Relaxed structures from a DFT study of a Si dangling bond (backed by three Si) near the interface of Hf0.5Zr0.5O2/SiO2 on Si(001)

They can include metastable forms and reference structures, such as a clean host or a free molecule. Learned potentials proposed many of the starting structures, and made any amorphous part.

A periodic cell (H3Hf17O130Si122Zr16, charge -1), relaxed in r2SCAN:
288
Lattice="10.8885 0 0 0 10.8885 0 1.0861 -0.355 38.0228" pbc="T T T"
O 2.856 2.73 0.128
O 8.318 8.121 0.191
Si 9.237 3.648 0.314
Si 4.033 3.855 0.302
Si 9.453 9.285 0.281
Si 1.582 1.747 0.433
Si 2.006 7.063 0.4
Si 4.109 9.397 0.434
Si 7.226 6.956 0.521
Si 7.587 1.893 0.57
Si 2.827 0.064 1.624
Si 5.692 2.791 1.647
Si 0.236 8.156 1.552
Si 8.479 0.052 1.705
Si 8.357 5.312 1.729
Si 3.022 5.463 1.731
Si 5.643 8.195 1.748
Si 10.909 2.823 1.764
Si 4.278 1.397 2.97
Si 1.524 4.141 3.037
Si 9.763 6.774 2.972
Si 1.529 9.54 3.004
Si 7.04 9.59 3.037
Si 6.939 4.132 3.133
Si 4.34 6.811 3.132
Si 9.803 1.325 3.158
Si 5.63 0.039 4.377
Si 2.912 2.745 4.358
Si 8.351 2.718 4.406
Si 0.209 5.492 4.423
Si 2.909 8.196 4.387
Si 8.399 8.165 4.351
Si 0.246 -0.039 4.481
Si 5.643 5.47 4.527
Si 1.6 1.378 5.781
Si 6.988 1.38 5.767
Si 4.238 4.088 5.79
Si 9.726 4.096 5.761
Si 1.56 6.846 5.775
Si 7.051 6.844 5.798
Si 9.73 9.501 5.782
Si 4.285 9.554 5.759
Si 8.357 0.003 7.104
Si 0.207 2.736 7.125
Si 5.631 2.738 7.126
Si 2.902 5.476 7.131
Si 5.659 8.199 7.135
Si 2.947 0.028 7.156
Si 8.389 5.455 7.155
Si 11.087 8.164 7.156
Si 4.312 1.389 8.521
Si 9.711 1.367 8.472
Si 1.553 4.122 8.492
Si 6.993 4.089 8.493
Si 4.288 6.816 8.489
Si 9.739 6.813 8.535
Si 1.564 9.535 8.495
Si 7.024 9.557 8.503
Si 11.052 -0.013 9.829
Si 2.95 2.792 9.838
Si 5.689 0.034 9.872
Si 8.341 2.713 9.852
Si 11.09 5.449 9.889
Si 5.643 5.454 9.861
Si 2.944 8.186 9.857
Si 8.363 8.185 9.88
Si 1.556 1.387 11.08
Si 9.677 4.089 11.204
Si 1.579 6.828 11.224
Si 6.984 6.823 11.228
Si 4.346 9.543 11.202
Si 7.023 1.368 11.294
Si 4.312 4.113 11.277
Si 9.702 9.545 11.273
Si 2.959 0.092 12.412
Si 11.057 2.663 12.446
Si 2.96 5.523 12.615
Si 8.332 5.467 12.587
Si 5.675 8.19 12.639
Si 11.105 8.183 12.589
Si 8.327 -0.029 12.707
Si 5.673 2.738 12.668
Si 1.527 4.048 13.727
Si 1.662 9.616 13.766
Si 4.275 1.319 13.941
Si 9.78 1.334 13.948
Si 9.727 6.822 13.944
Si 7.007 4.129 14.049
Si 4.25 6.928 14.061
Si 6.998 9.491 14.165
Si 2.624 2.525 15.082
Si 10.934 5.191 15.086
Si 0.556 0.196 15.186
Si 8.725 2.978 15.212
Si 3.276 8.783 15.239
Si 5.846 5.779 15.331
Si 5.091 10.41 15.253
Si 8.237 7.856 15.473
O 1.567 1.402 15.637
O 9.842 4.094 15.707
O 7.056 6.776 15.795
H 0.835 5.821 16.168
O 3.064 3.331 16.428
O 8.177 2.208 16.552
O 11.202 10.267 16.597
H 5.363 -0.045 16.655
O 5.101 5.431 16.744
O 2.492 8.667 16.714
O 8.91 8.119 16.963
Si 1.288 9.378 17.561
O 6.48 3.592 17.924
Si 7.858 2.749 18.042
Si 2.59 3.393 17.972
O 10.027 5.936 18.001
O 1.066 3.993 18.085
Si 5.305 4.679 18.149
Si 9.783 7.528 18.206
O 11.225 8.263 18.25
O 9.226 3.498 18.539
O 2.666 1.915 18.602
O 3.822 4.224 18.66
Si 10.505 4.521 18.653
O 1.97 10.272 18.729
O 7.438 1.548 19.015
O 5.922 5.611 19.324
Si 2.066 0.774 19.559
O 9 7.766 19.639
O 11.45 1.278 19.932
O 6.64 10.12 20.017
O 10.749 4.785 20.224
Si 7.518 0.586 20.297
O 9.113 0.279 20.47
Si 6.381 5.241 20.835
O 2.935 0.609 20.909
Si 10.376 1.049 21.092
O 7.835 4.601 21.097
Si 9.21 8.036 21.23
Hf 5.998 8.843 21.354
O 5.302 4.192 21.482
O 6.37 6.715 21.534
O 10.406 8.986 21.556
O 7.075 1.248 21.693
O 3.275 5.782 21.716
Zr 9.741 4.504 21.84
O 10.029 2.441 21.92
O 4.145 8.267 21.938
O 9.35 6.641 22.104
O 7.876 8.63 22.059
O 2.872 3.166 22.21
Si 3.909 4.389 22.246
O 1.552 7.694 22.206
O 11.01 0.303 22.388
Si 3.026 7.204 22.428
O 5.397 10.315 22.623
Hf 3.163 1.067 22.821
O 11.318 4.82 23.184
Zr 0.684 9.246 23.159
O 2.574 9.994 23.322
Zr 7.604 6.676 23.377
Hf 6.588 0.884 23.59
O 4.906 1.977 23.629
O 1.6 1.835 23.773
O 3.853 4.619 23.904
O 6.475 5.048 23.86
Hf 10.439 1.568 24
O 8.419 1.995 24.046
O 8.873 4.9 23.972
O 3.351 7.222 24.1
O 5.886 7.647 24.098
Hf 1.86 3.844 24.226
Zr 4.436 9.229 24.183
O 11.485 7.849 24.733
Zr 10.443 6.039 24.803
O 10.63 10.652 24.807
O 8.741 7.486 24.851
O 6.261 10.176 24.936
Hf 5.048 5.956 25.038
O 3.724 0.345 25.119
Zr 7.525 3.644 25.076
O 11 3.1 25.311
O 1.409 5.491 25.521
O 6.59 1.702 25.597
Zr 4.55 2.23 25.809
O 2.708 3.032 25.962
O 5.597 4.052 25.974
Hf 2.16 7.333 26.082
O 3.717 8.78 26.101
O 6.721 6.289 26.37
O 3.781 6.06 26.573
O 8.632 9.762 26.603
O 9.796 6.008 26.68
Zr 6.827 -0.238 26.829
O 1.466 0.8 26.924
Hf 8.312 7.598 26.86
O 1.272 9.134 26.944
Hf 10.534 10.456 26.86
O 8.007 3.762 26.978
Zr 3.028 10.484 26.988
O 9.938 1.486 27.122
Hf 0.928 2.737 27.224
O 4.727 0.88 27.414
O 6.52 8.803 27.635
Zr 6.504 4.935 27.957
O 1.901 6.885 28.117
O 9.959 7.931 28.128
O 7.298 1.147 28.256
O 10.397 3.938 28.279
O 2.248 3.766 28.401
Hf 8.887 2.519 28.482
O 4.912 3.648 28.479
Zr 3.358 5.477 28.574
O 8.024 6.191 28.622
Hf 9.955 5.869 28.857
O 5.218 6.405 28.93
O 10.609 10.347 28.946
O 2.772 9.722 28.971
Zr 11.711 8.523 29.079
Zr 5.62 1.89 29.293
O 0.905 1.876 29.431
O 7.302 3.483 29.487
Hf 5.778 8.335 29.478
O 5.424 10.479 29.732
O 3.732 1.509 29.959
O 11.08 6.931 30.213
Hf 2.346 2.96 30.298
O 9.258 1.888 30.365
O 2.915 5.09 30.461
O 7.383 8.206 30.47
Hf 3.622 10.372 30.613
Zr 10.883 0.497 30.692
O 9.547 4.689 30.824
O 4.415 8.477 30.975
O 0.889 9.368 30.995
O 5.83 2.538 31.334
Zr 7.92 3.266 31.522
O 1.972 0.872 31.681
O 1.037 3.689 31.733
Si 7.71 8.415 32.04
Si 10.567 4.511 32.061
O 3.483 3.361 32.17
O 7.067 4.975 32.164
O 2.394 7.221 32.345
O 9.17 7.849 32.295
Hf 11.162 7.87 32.26
O 9.874 0.128 32.403
O 7.469 9.965 32.401
Si 4.826 2.606 32.621
Zr 2.509 5.181 32.583
O 7.776 1.706 32.715
O 11.223 5.822 32.726
O 3.208 9.846 32.773
O 6.495 7.618 32.862
Si 8.394 0.258 33.044
O 4.278 1.109 32.97
Si 2.756 0.486 33.083
O 4.726 5.963 33.055
Hf 4.053 7.964 33.057
O 9.751 3.607 33.165
Si 6.374 5.965 33.206
O 5.435 3.329 33.945
O 11.186 8.741 34.028
O 1.927 0.789 34.393
O 2.433 5.234 34.532
O 7.182 5.858 34.609
O 8.229 0.079 34.658
Si 9.975 3.452 34.858
O 3.403 7.648 34.904
O 11.505 2.882 35.143
O 8.738 2.534 35.295
O 9.248 7.492 35.328
O 3.471 2.565 35.399
O 9.634 4.945 35.354
Si 1.949 1.958 35.541
Si 5.099 2.813 35.483
Si 10.74 8.167 35.469
O 6.174 1.578 35.62
Si 8.483 6.082 35.581
Si 2.434 6.492 35.558
Si 7.792 1.265 35.679
O 11.813 7.009 35.82
O 5.431 3.83 36.71
O 10.8 9.252 36.698
O 1.901 1.229 36.98
O 2.873 5.924 37.006
O 7.858 6.023 37.071
O 8.159 0.835 37.171
H 5.839 9.611 37.241
O 4.11 7.908 37.974

A periodic cell (H3Hf17O130Si122Zr16, net moment 1 μB), relaxed in r2SCAN:
288
Lattice="10.8885 0 0 0 10.8885 0 1.0861 -0.355 38.0228" pbc="T T T"
O 2.864 2.732 0.142
O 8.318 8.126 0.196
Si 4.035 3.865 0.289
Si 9.465 9.277 0.263
Si 1.612 1.724 0.422
Si 2.014 7.061 0.383
Si 4.114 9.397 0.421
Si 7.194 6.992 0.503
Si 7.494 1.784 0.577
Si 9.151 3.551 0.596
Si 0.25 8.16 1.541
Si 2.841 0.056 1.625
Si 8.49 0.021 1.718
Si 5.673 2.79 1.655
Si 3.036 5.474 1.724
Si 0.105 2.787 1.817
Si 8.328 5.392 1.764
Si 5.636 8.21 1.756
Si 4.278 1.388 2.983
Si 9.793 6.8 2.988
Si 1.537 9.538 3.003
Si 6.946 4.111 3.141
Si 1.56 4.168 3.062
Si 4.347 6.814 3.135
Si 7.041 9.583 3.056
Si 9.791 1.317 3.177
Si 5.637 0.039 4.391
Si 2.927 2.748 4.375
Si 8.359 2.719 4.434
Si 0.219 5.498 4.439
Si 2.917 8.198 4.393
Si 8.41 8.17 4.368
Si 0.262 -0.036 4.486
Si 5.659 5.475 4.528
Si 1.61 1.382 5.791
Si 6.991 1.378 5.784
Si 4.258 4.091 5.798
Si 9.738 4.101 5.777
Si 7.064 6.844 5.808
Si 1.572 6.853 5.786
Si 9.74 9.509 5.792
Si 4.291 9.553 5.769
Si 8.367 0.006 7.116
Si 0.218 2.738 7.136
Si 5.641 2.741 7.141
Si 2.917 5.48 7.137
Si 5.667 8.2 7.142
Si 2.955 0.029 7.165
Si 8.398 5.459 7.168
Si 0.209 8.171 7.166
Si 4.319 1.391 8.53
Si 9.721 1.37 8.482
Si 1.567 4.125 8.498
Si 7.003 4.093 8.505
Si 4.299 6.818 8.499
Si 9.748 6.819 8.544
Si 1.574 9.539 8.506
Si 7.032 9.557 8.511
Si 11.06 -0.011 9.839
Si 2.959 2.794 9.847
Si 5.697 0.035 9.877
Si 8.351 2.716 9.86
Si 5.652 5.456 9.871
Si 11.102 5.453 9.893
Si 2.954 8.189 9.865
Si 8.371 8.187 9.889
Si 1.565 1.39 11.087
Si 9.687 4.093 11.208
Si 1.588 6.83 11.23
Si 6.992 6.825 11.236
Si 4.356 9.546 11.208
Si 7.031 1.369 11.299
Si 4.321 4.115 11.286
Si 9.71 9.547 11.28
Si 2.969 0.094 12.418
Si 11.063 2.666 12.45
Si 2.968 5.525 12.62
Si 8.341 5.469 12.593
Si 5.682 8.193 12.645
Si 11.113 8.183 12.594
Si 8.333 -0.028 12.712
Si 5.682 2.739 12.674
Si 1.532 4.051 13.729
Si 1.67 9.617 13.767
Si 4.282 1.321 13.947
Si 9.786 1.336 13.949
Si 9.735 6.824 13.949
Si 7.014 4.13 14.053
Si 4.255 6.931 14.064
Si 7.003 9.493 14.171
Si 2.629 2.527 15.085
Si 10.941 5.193 15.092
Si 0.56 0.195 15.187
Si 8.73 2.978 15.216
Si 3.28 8.784 15.243
Si 5.848 5.779 15.334
Si 5.096 10.411 15.26
Si 8.242 7.858 15.477
O 1.571 1.402 15.63
O 9.849 4.094 15.703
O 7.061 6.776 15.788
H 0.847 5.824 16.17
O 3.064 3.337 16.426
O 8.182 2.205 16.549
O 11.204 10.262 16.591
H 5.372 -0.042 16.66
O 5.099 5.435 16.742
O 2.492 8.662 16.711
O 8.913 8.121 16.963
Si 1.288 9.374 17.562
O 6.485 3.597 17.905
Si 7.858 2.749 18.04
Si 2.59 3.394 17.972
O 10.026 5.934 17.992
O 1.067 3.996 18.081
Si 5.306 4.678 18.146
Si 9.783 7.525 18.207
O 11.225 8.26 18.248
O 9.227 3.496 18.533
O 2.665 1.913 18.591
O 3.824 4.222 18.657
Si 10.505 4.522 18.651
O 1.972 10.271 18.723
O 7.429 1.551 19.011
O 5.923 5.608 19.321
Si 2.065 0.774 19.552
O 8.997 7.759 19.637
O 11.449 1.279 19.922
O 6.639 10.118 20.008
O 10.746 4.789 20.221
Si 7.515 0.584 20.29
O 9.111 0.28 20.457
Si 6.376 5.238 20.834
O 2.934 0.609 20.901
Si 10.374 1.048 21.082
O 7.831 4.599 21.096
Si 9.205 8.033 21.229
Hf 5.994 8.841 21.344
O 5.297 4.188 21.479
O 6.363 6.712 21.533
O 10.399 8.986 21.551
O 7.074 1.245 21.687
O 3.271 5.78 21.713
Zr 9.736 4.503 21.836
O 10.025 2.439 21.912
O 4.142 8.264 21.941
O 9.346 6.64 22.105
O 7.869 8.627 22.053
O 2.864 3.165 22.204
Si 3.903 4.386 22.241
O 1.548 7.693 22.199
O 11.01 0.303 22.378
Si 3.02 7.201 22.424
O 5.397 10.31 22.616
Hf 3.154 1.066 22.813
Zr 0.68 9.244 23.15
O 11.311 4.821 23.181
O 2.57 9.993 23.315
Zr 7.595 6.672 23.373
Hf 6.583 0.882 23.58
O 4.899 1.972 23.62
O 1.594 1.835 23.77
O 3.848 4.613 23.901
O 6.468 5.044 23.863
Hf 10.433 1.569 23.987
O 8.413 1.995 24.041
O 8.866 4.897 23.969
O 3.342 7.216 24.097
O 5.879 7.641 24.1
Hf 1.853 3.845 24.219
Zr 4.431 9.223 24.173
O 11.477 7.848 24.726
Zr 10.435 6.038 24.796
O 8.731 7.482 24.849
O 10.624 10.654 24.8
O 6.252 10.173 24.93
Hf 5.04 5.952 25.036
O 3.715 0.345 25.115
Zr 7.519 3.641 25.073
O 10.99 3.099 25.305
O 1.399 5.489 25.518
O 6.582 1.701 25.591
Zr 4.541 2.231 25.794
O 2.698 3.033 25.959
O 5.59 4.05 25.979
Hf 2.15 7.333 26.073
O 3.709 8.778 26.093
O 6.709 6.291 26.375
O 3.77 6.058 26.573
O 8.626 9.759 26.597
O 9.786 6.005 26.677
Zr 6.822 -0.239 26.818
Hf 10.528 10.456 26.847
O 1.458 0.801 26.928
Hf 8.303 7.597 26.854
O 1.264 9.134 26.937
O 7.996 3.76 26.98
Zr 3.023 10.486 26.976
O 9.93 1.485 27.118
Hf 0.918 2.739 27.211
O 4.715 0.889 27.41
O 6.513 8.805 27.635
Zr 6.493 4.936 27.956
O 1.882 6.879 28.111
O 9.952 7.928 28.124
O 7.285 1.144 28.253
O 10.387 3.935 28.282
O 2.236 3.764 28.399
Hf 8.875 2.516 28.471
O 4.898 3.656 28.493
Zr 3.347 5.476 28.564
O 8.019 6.183 28.625
Hf 9.95 5.871 28.842
O 5.202 6.41 28.932
O 10.601 10.344 28.941
O 2.771 9.709 28.961
Zr 11.706 8.522 29.066
Zr 5.604 1.884 29.28
O 0.891 1.878 29.44
O 7.288 3.477 29.485
Hf 5.764 8.339 29.472
O 5.402 10.478 29.729
O 3.717 1.506 29.964
O 11.067 6.935 30.216
Hf 2.335 2.961 30.293
O 9.239 1.881 30.364
O 2.889 5.098 30.458
O 7.369 8.204 30.468
Hf 3.598 10.368 30.605
Zr 10.873 0.495 30.678
O 9.54 4.673 30.847
O 4.41 8.484 30.989
O 0.903 9.371 30.986
O 5.832 2.512 31.338
Zr 7.908 3.262 31.499
O 1.963 0.874 31.686
O 1.038 3.686 31.754
Si 7.702 8.426 32.032
Si 10.569 4.51 32.075
O 3.491 3.372 32.158
O 7.059 4.971 32.158
Hf 11.157 7.872 32.237
O 2.391 7.226 32.349
O 9.166 7.873 32.295
O 9.874 0.123 32.402
O 7.456 9.98 32.386
Si 4.822 2.605 32.615
Zr 2.511 5.188 32.567
O 7.793 1.728 32.745
O 11.219 5.828 32.732
O 3.197 9.852 32.793
O 6.502 7.623 32.873
Si 8.392 0.262 33.029
O 4.262 1.123 33.002
Si 2.742 0.494 33.085
O 4.728 5.97 33.058
Hf 4.051 7.972 33.051
O 9.77 3.617 33.207
Si 6.375 5.968 33.196
O 5.428 3.333 33.943
O 11.196 8.729 34.025
O 1.901 0.82 34.39
O 2.429 5.22 34.529
O 8.226 0.067 34.648
O 7.198 5.838 34.599
Si 9.975 3.45 34.868
O 3.403 7.643 34.911
O 11.492 2.9 35.255
O 9.258 7.472 35.332
O 8.775 2.507 35.361
O 3.473 2.563 35.428
Si 5.101 2.817 35.472
O 9.625 4.912 35.452
Si 2.438 6.481 35.545
Si 10.751 8.153 35.455
O 6.179 1.586 35.624
Si 1.95 1.962 35.553
Si 8.477 6.074 35.583
Si 7.789 1.247 35.662
O 11.817 6.998 35.837
O 5.436 3.832 36.707
O 10.802 9.245 36.688
O 1.898 1.226 36.996
O 2.876 5.91 37.003
O 7.826 6.044 37.071
O 8.133 0.777 37.16
H 5.851 9.613 37.235
O 4.118 7.907 37.966

A periodic cell (H3Hf17O130Si122Zr16, charge +1), relaxed in r2SCAN:
288
Lattice="10.8885 0 0 0 10.8885 0 1.0861 -0.355 38.0228" pbc="T T T"
O 2.821 2.761 0.178
O 8.309 8.153 0.196
Si 9.47 9.292 0.237
Si 4.011 3.88 0.275
Si 1.586 1.731 0.418
Si 2.013 7.073 0.36
Si 4.093 9.43 0.4
Si 7.15 7.053 0.466
Si 7.418 1.723 0.581
Si 9.042 3.529 0.835
Si 0.255 8.175 1.524
Si 2.825 0.072 1.627
Si 5.63 2.772 1.636
Si 8.498 0.015 1.724
Si 3.039 5.494 1.711
Si 5.618 8.251 1.746
Si 8.323 5.504 1.752
Si 0.099 2.798 1.866
Si 4.274 1.374 2.993
Si 9.827 6.825 2.999
Si 1.562 9.519 2.997
Si 7.01 4.045 3.084
Si 1.588 4.183 3.068
Si 4.378 6.805 3.115
Si 7.052 9.578 3.058
Si 9.802 1.278 3.205
Si 5.651 0.033 4.394
Si 2.943 2.747 4.377
Si 0.236 5.498 4.442
Si 2.95 8.18 4.389
Si 8.426 8.176 4.376
Si 8.391 2.689 4.455
Si 5.718 5.468 4.489
Si 0.299 10.828 4.492
Si 1.628 1.38 5.792
Si 6.999 1.367 5.794
Si 4.305 4.087 5.771
Si 9.757 4.101 5.779
Si 7.091 6.834 5.801
Si 1.595 6.853 5.785
Si 4.307 9.546 5.767
Si 9.76 9.507 5.799
Si 8.387 0.003 7.121
Si 0.236 2.732 7.138
Si 5.657 2.738 7.145
Si 2.955 5.481 7.121
Si 5.681 8.189 7.138
Si 2.972 0.025 7.163
Si 8.418 5.454 7.173
Si 0.228 8.166 7.169
Si 4.337 1.382 8.529
Si 9.742 1.365 8.485
Si 1.602 4.116 8.483
Si 7.022 4.087 8.505
Si 4.321 6.811 8.499
Si 9.771 6.811 8.545
Si 1.594 9.534 8.505
Si 7.056 9.542 8.505
Si 11.08 -0.019 9.842
Si 2.979 2.785 9.847
Si 5.718 0.025 9.872
Si 8.37 2.709 9.861
Si 5.673 5.448 9.875
Si 11.132 5.444 9.884
Si 2.973 8.184 9.864
Si 8.393 8.177 9.89
Si 1.584 1.383 11.086
Si 9.71 4.088 11.201
Si 1.609 6.823 11.226
Si 7.012 6.818 11.237
Si 4.377 9.538 11.205
Si 7.05 1.359 11.295
Si 4.34 4.106 11.285
Si 9.729 9.539 11.28
Si 2.989 0.088 12.417
Si 11.08 2.657 12.449
Si 2.986 5.517 12.618
Si 8.363 5.461 12.592
Si 5.7 8.186 12.645
Si 11.131 8.173 12.592
Si 8.349 -0.037 12.711
Si 5.701 2.729 12.672
Si 1.548 4.046 13.724
Si 1.689 9.608 13.758
Si 4.301 1.314 13.946
Si 9.802 1.327 13.944
Si 9.753 6.818 13.949
Si 7.032 4.122 14.048
Si 4.27 6.926 14.06
Si 7.019 9.485 14.171
Si 2.642 2.522 15.083
Si 10.96 5.186 15.094
Si 0.575 0.183 15.183
Si 8.746 2.967 15.217
Si 3.294 8.777 15.245
Si 5.861 5.77 15.333
Si 5.113 10.405 15.262
Si 8.258 7.851 15.478
O 1.586 1.391 15.613
O 9.867 4.084 15.69
O 7.078 6.766 15.772
H 0.869 5.816 16.168
O 3.069 3.336 16.418
O 8.196 2.192 16.542
O 11.217 10.247 16.577
H 5.394 -0.047 16.66
O 5.106 5.434 16.733
O 2.502 8.651 16.703
O 8.926 8.117 16.956
Si 1.298 9.364 17.561
O 6.493 3.593 17.873
Si 7.863 2.743 18.034
Si 2.595 3.39 17.97
O 10.034 5.926 17.974
O 1.072 3.991 18.071
Si 5.316 4.67 18.139
Si 9.793 7.514 18.206
O 11.235 8.249 18.24
O 9.233 3.492 18.519
O 2.671 1.905 18.576
O 3.833 4.215 18.646
Si 10.51 4.516 18.647
O 1.983 10.267 18.71
O 7.424 1.55 19.003
O 5.936 5.596 19.31
Si 2.071 0.77 19.545
O 9.003 7.747 19.628
O 11.454 1.273 19.908
O 6.642 10.112 19.994
O 10.749 4.788 20.212
Si 7.518 0.577 20.279
O 9.115 0.278 20.436
Si 6.379 5.231 20.829
O 2.941 0.604 20.89
Si 10.377 1.043 21.067
O 7.834 4.593 21.089
Si 9.207 8.027 21.222
Hf 5.995 8.837 21.334
O 5.299 4.181 21.469
O 6.363 6.706 21.523
O 10.402 8.983 21.535
O 7.08 1.237 21.677
O 3.273 5.773 21.704
Zr 9.738 4.498 21.83
O 10.028 2.434 21.897
O 4.144 8.259 21.935
O 7.87 8.621 22.042
O 9.349 6.635 22.099
O 2.864 3.16 22.194
Si 3.906 4.379 22.233
O 1.55 7.688 22.187
O 11.013 0.299 22.364
Si 3.021 7.195 22.415
O 5.399 10.305 22.604
Hf 3.154 1.062 22.804
Zr 0.682 9.239 23.136
O 11.312 4.817 23.171
O 2.571 9.989 23.304
Zr 7.594 6.667 23.364
Hf 6.584 0.878 23.57
O 4.9 1.967 23.609
O 1.594 1.833 23.762
O 3.85 4.604 23.894
O 6.468 5.038 23.859
Hf 10.433 1.565 23.971
O 8.413 1.993 24.031
O 8.866 4.891 23.959
O 3.341 7.209 24.089
O 5.879 7.635 24.092
Hf 1.853 3.841 24.209
Zr 4.431 9.217 24.16
O 11.476 7.844 24.715
Zr 10.435 6.034 24.785
O 8.729 7.476 24.841
O 10.623 10.652 24.787
O 6.249 10.17 24.92
Hf 5.038 5.948 25.029
O 3.711 0.343 25.104
Zr 7.521 3.636 25.066
O 10.988 3.096 25.294
O 1.397 5.485 25.509
O 6.582 1.697 25.581
Zr 4.539 2.231 25.777
O 2.696 3.03 25.952
O 5.589 4.047 25.978
Hf 2.148 7.331 26.06
O 3.706 8.776 26.081
O 6.704 6.291 26.372
O 3.768 6.055 26.567
O 8.624 9.756 26.585
O 9.783 6 26.667
Zr 6.823 -0.241 26.804
Hf 8.299 7.595 26.843
Hf 10.526 10.454 26.831
O 1.454 0.801 26.923
O 1.262 9.133 26.924
O 7.992 3.757 26.976
Zr 3.022 10.486 26.959
O 9.926 1.482 27.108
Hf 0.914 2.738 27.196
O 4.708 0.894 27.401
O 6.511 8.806 27.628
Zr 6.487 4.936 27.949
O 1.872 6.872 28.099
O 9.951 7.925 28.111
O 7.277 1.139 28.245
O 10.381 3.93 28.279
O 2.229 3.762 28.393
Hf 8.868 2.511 28.457
O 4.89 3.661 28.498
Zr 3.343 5.474 28.552
O 8.019 6.175 28.622
Hf 9.95 5.869 28.824
O 5.195 6.414 28.928
O 2.771 9.699 28.945
O 10.599 10.339 28.93
Zr 11.706 8.52 29.048
Zr 5.594 1.877 29.267
O 0.885 1.877 29.441
O 7.28 3.47 29.479
Hf 5.758 8.343 29.461
O 5.387 10.477 29.721
O 3.708 1.504 29.963
O 11.057 6.938 30.211
Hf 2.33 2.962 30.284
O 9.228 1.872 30.356
O 2.874 5.102 30.451
O 7.364 8.21 30.459
Hf 3.58 10.364 30.593
Zr 10.867 0.492 30.66
O 9.537 4.657 30.863
O 4.408 8.487 30.992
O 0.918 9.371 30.972
O 5.835 2.487 31.338
Zr 7.903 3.257 31.479
O 1.958 0.873 31.685
O 1.042 3.682 31.763
Si 7.7 8.434 32.02
O 3.5 3.379 32.147
Si 10.573 4.507 32.083
O 7.051 4.964 32.148
Hf 11.155 7.871 32.21
O 2.391 7.228 32.344
O 9.165 7.886 32.292
O 9.877 0.116 32.394
O 7.449 9.988 32.379
Zr 2.515 5.191 32.55
Si 4.821 2.599 32.606
O 11.22 5.832 32.729
O 7.811 1.742 32.761
O 3.191 9.855 32.802
O 6.504 7.625 32.866
Si 8.397 0.265 33.015
O 4.249 1.132 33.025
Hf 4.05 7.978 33.037
Si 2.733 0.495 33.082
O 4.728 5.972 33.056
O 9.79 3.624 33.239
Si 6.375 5.971 33.178
O 5.426 3.326 33.942
O 11.209 8.722 34.013
O 1.884 0.836 34.386
O 2.425 5.211 34.525
O 8.236 0.064 34.639
O 7.208 5.833 34.582
Si 9.979 3.457 34.884
O 3.407 7.641 34.911
O 11.488 2.913 35.319
O 9.267 7.471 35.334
O 8.794 2.504 35.403
Si 10.763 8.149 35.436
O 3.477 2.546 35.457
Si 5.103 2.809 35.462
O 9.619 4.907 35.501
Si 2.441 6.477 35.528
Si 7.8 1.241 35.647
O 6.192 1.588 35.641
Si 1.947 1.963 35.553
Si 8.476 6.079 35.569
O 11.825 7 35.85
O 5.426 3.825 36.705
O 10.808 9.252 36.672
O 1.879 1.222 37.004
O 2.882 5.907 36.996
O 8.149 0.739 37.146
O 7.798 6.074 37.055
H 5.838 9.646 37.219
O 4.116 7.924 37.956
